Relaxed surfaces of SbAsAl2 (I-42d)

Miller indices refer to the conventional cell with roughly a = 5.9 Å, c = 11.8 Å. A slab's termination, or an adsorbate's site, needn't be the most stable one. Unless it was free, the lattice is the bulk crystal's, which may come from another functional.

A (110) slab (12 Al, 6 As and 6 Sb atoms), relaxed in r2SCAN+rVV10:
24
Lattice="7.2251 0 0 -2.3838 6.8205 0 0 0 24.9547" pbc="T T F"
Sb 1.333 6.772 6.925
As -1.164 3.369 7.075
Al -0.926 5.682 7.706
Al 3.934 2.445 7.805
Al -0.021 2.701 9.149
As 2.329 3.474 9.328
Al 2.249 5.964 9.311
Sb 7.12 0.071 9.417
Al 3.476 2.528 11.336
As 3.534 0.049 11.362
Sb 5.973 3.462 11.408
Al -1.198 6.114 11.612
Al 2.414 6.114 13.343
Sb 2.36 3.462 13.547
As 7.147 0.049 13.593
Al -0.136 2.528 13.619
Sb 3.508 0.071 15.537
As 5.941 3.474 15.627
Al -1.364 5.964 15.643
Al 3.592 2.701 15.806
Al 0.322 2.445 17.15
Al 2.687 5.682 17.248
As 2.448 3.369 17.88
Sb -2.279 6.772 18.03

A (102) slab (20 Al, 10 As and 10 Sb atoms), relaxed in r2SCAN+rVV10:
40
Lattice="5.9143 0 0 0 16.6962 0 0 0 22.8473" pbc="T T F"
Sb 0.095 0.01 6.91
Sb 0.027 12.457 6.901
As 0.108 4.238 7.143
As 0.036 8.338 7.125
Al 4.806 2.227 7.676
Al 4.65 14.61 7.723
Al 4.879 6.265 7.774
Al 4.729 10.304 7.824
Al 1.317 8.453 9.221
Al 1.458 12.488 9.171
Sb 2.811 2.081 9.349
As 2.815 10.421 9.334
As 2.811 14.575 9.316
Al 1.331 16.57 9.289
Al 1.191 4.187 9.354
Sb 2.813 6.275 9.372
Al 4.318 14.687 11.29
Al 4.486 2.071 11.424
Al 4.148 10.419 11.424
Sb 5.826 12.494 11.353
As 5.821 16.673 11.35
As 5.821 4.166 11.497
Sb 5.826 8.345 11.495
Al 4.318 6.151 11.557
Sb 2.811 2.061 13.499
As 2.811 6.263 13.532
As 2.815 10.418 13.514
Sb 2.813 14.563 13.476
Al 1.191 16.651 13.494
Al 1.331 4.268 13.558
Al 1.317 12.386 13.626
Al 1.458 8.35 13.676
Al 4.729 10.534 15.023
Al 4.65 6.228 15.125
Al 4.879 14.573 15.073
Al 4.806 1.916 15.171
As 0.036 12.5 15.723
As 0.108 16.6 15.704
Sb 0.095 4.132 15.937
Sb 0.027 8.382 15.946

A (211) slab (16 Al, 8 As and 8 Sb atoms), relaxed in r2SCAN+rVV10 with the first 12 atoms held:
32
Lattice="7.2251 0 0 -0.0368 11.0525 0 0 0 24.3481" pbc="T T F"
Sb 2.384 6.313 10.366
Al 7.134 7.227 10.621
As 1.192 2.366 11.011
Al 6.069 3.113 11.198
As 7.188 9.47 11.656
Al 4.84 10.135 12.047
Sb 5.996 5.522 12.301
Al 3.521 6.353 12.76
Sb 4.804 1.574 12.947
Al 2.329 2.488 13.201
As 3.576 8.679 13.592
Al 1.228 9.427 13.779
Sb 1.039 3.362 7.052
Sb 0.325 0.576 7.458
Al 6.302 4.733 8.158
As 6.302 7.169 8.243
Al 5.246 0.982 8.539
As 4.656 3.235 9.109
Al 4.156 7.742 9.096
Al 2.263 3.813 9.392
Sb 3.586 10.26 9.638
Al 1.05 0.089 10.066
As 2.346 4.776 14.213
Al 7.193 5.475 14.713
Sb 1.134 0.781 14.809
Al 5.98 1.71 15.474
Al 5.139 9.171 15.457
Sb 0.19 7.921 15.735
Al 3.903 3.771 15.819
Al 3.204 1.324 16.28
As 6.194 3.999 16.388
As 4.981 11.022 16.989

A (103) slab (32 Al, 16 As and 16 Sb atoms), relaxed in r2SCAN+rVV10 with the first 22 atoms held:
64
Lattice="11.0525 0 0 3.1647 11.3973 0 0 0 27.3679" pbc="T T F"
As 11.808 2.859 11.639
As 13.39 8.558 11.639
Al 3.081 3.587 12.048
Al 4.663 9.285 12.048
As 4.699 1.764 12.457
As 6.281 7.463 12.457
Al 6.942 2.676 12.952
Al 8.524 8.375 12.952
Sb 8.643 0.669 13.275
Sb 10.225 6.368 13.275
Al 11.052 1.696 13.684
Al 12.634 7.395 13.684
Sb 3.117 5.273 14.093
Sb 4.699 10.971 14.093
Al 4.026 0.416 14.416
Al 5.609 6.115 14.416
As 7.06 4.178 14.911
As 8.643 9.876 14.911
Al 9.386 4.905 15.32
Al 10.969 10.604 15.32
As 11.004 3.082 15.729
As 12.587 8.781 15.729
Sb 1.237 2.192 7.244
Sb 3.196 8.37 7.253
Al 3.493 10.967 7.777
As 5.507 1.254 8.169
As 7.166 6.939 8.246
Al 3.642 2.796 8.322
Al 5.505 8.633 8.415
As 11.082 6.042 8.974
As 9.406 0.413 9.166
Al 7.556 2.025 9.158
Al 9.26 7.573 9.245
Al 2.151 7.168 9.55
Al 0.489 1.542 9.678
Sb 3.817 5.01 9.867
Sb 5.455 10.783 10.005
Al 4.769 0.396 10.36
Al 6.288 6.02 10.362
Sb 7.931 3.99 10.841
Sb 9.45 9.669 10.82
Al 10.468 4.896 11.054
Al 11.962 10.489 11.154
Al 3.752 9.688 16.21
Al 2.152 4.147 16.318
Sb 3.868 2.069 16.514
Sb 5.475 7.688 16.556
Al 6.288 3.046 17.008
Al 7.9 8.638 17.004
Sb 7.873 0.894 17.358
Sb 9.508 6.505 17.509
Al 10.519 1.819 17.682
Al 12.054 7.486 17.824
Al 3.104 0.191 18.161
Al 4.618 5.798 18.17
As 3.874 11.147 18.186
As 2.251 5.428 18.407
Al 8.476 4.52 19.043
Al 9.919 10.477 18.963
As 7.614 9.879 19.145
As 6.094 4.163 19.178
Al 9.656 0.057 19.597
Sb 10.239 2.768 20.115
Sb 11.759 9.061 20.121
